Relaxed crystal structures

AgInSiTe4 (I-4), relaxed in r2SCAN+rVV10:
{"group": "I-4", "cell": {"a": 6.413, "c": 11.255}, "sites": [["Ag", "2a", 0, 0, 0], ["In", "2b", 0, 0, 0.5], ["Si", "2c", 0, 0.5, 0.25], ["Te", "8g", 0.2434, 0.2519, 0.1444]]}
